Relaxed structures: Fm-3m Al(110) on Pm-3n V3Sb(110)

3 cells of Al(110) on 1 of V3Sb(110), with [1-1-2] along [001]; the film is strained by +0.5% and +0.5% in the plane and −0.2% along its normal. The learned potential PET-MAD placed the film on the substrate, for up to three pairs of terminations. DFT then relaxed up to 6 Å on each side of the interface, with the rest of the substrate held and the rest of the film rigid, and the same atoms of each slab alone.

The slab of Pm-3n V3Sb(110) alone (8 Sb and 24 V atoms), relaxed in r2SCAN+rVV10:
32
Lattice="4.8986 0 0 0 6.9276 0 0 0 25.92" pbc="T T F"
Sb 0 0.012 6.544
Sb 2.449 3.448 6.549
V 4.897 4.29 7.456
V 2.447 6.103 7.459
V 1.224 1.73 8.341
V 3.676 1.73 8.341
V 2.448 4.378 9.121
V 4.897 6.014 9.118
Sb 0 3.466 10.036
Sb 2.449 6.926 10.037
V 0 0.877 10.872
V 2.449 2.588 10.872
V 1.225 5.196 11.741
V 3.674 5.196 11.741
V 2.449 0.866 12.607
V 0 2.598 12.607
Sb 0 0 13.473
Sb 2.449 3.464 13.473
V 0 4.367 14.35
V 2.449 6.025 14.35
V 1.225 1.732 15.174
V 3.674 1.732 15.174
V 2.449 4.356 16.068
V 0 6.036 16.069
Sb 2.449 0.043 16.88
Sb 4.898 3.42 16.879
V 0 0.91 18.088
V 2.449 2.554 18.088
V 1.224 5.196 18.563
V 3.675 5.196 18.563
V 2.455 0.739 19.413
V 0.006 2.729 19.413

The strained slab of Fm-3m Al(110) alone (27 Al atoms), relaxed in r2SCAN+rVV10:
27
Lattice="4.8986 0 0 0 6.9276 0 0 0 25.6" pbc="T T F"
Al 0.115 0.431 7.169
Al 1.748 2.74 7.169
Al 3.381 5.049 7.17
Al 2.564 0.431 8.532
Al 4.197 2.74 8.532
Al 0.931 5.049 8.532
Al 0.115 0.431 9.953
Al 1.748 2.74 9.953
Al 3.38 5.049 9.953
Al 2.564 0.43 11.344
Al 4.197 2.74 11.344
Al 0.931 5.049 11.344
Al 0.114 0.43 12.794
Al 1.747 2.739 12.794
Al 3.38 5.048 12.794
Al 2.563 0.429 14.226
Al 4.196 2.739 14.226
Al 0.93 5.048 14.226
Al 0.115 0.429 15.59
Al 1.748 2.738 15.59
Al 3.381 5.047 15.59
Al 2.559 0.422 17.056
Al 4.192 2.731 17.056
Al 0.927 5.041 17.056
Al 0.11 0.422 18.359
Al 1.743 2.731 18.359
Al 3.376 5.04 18.359
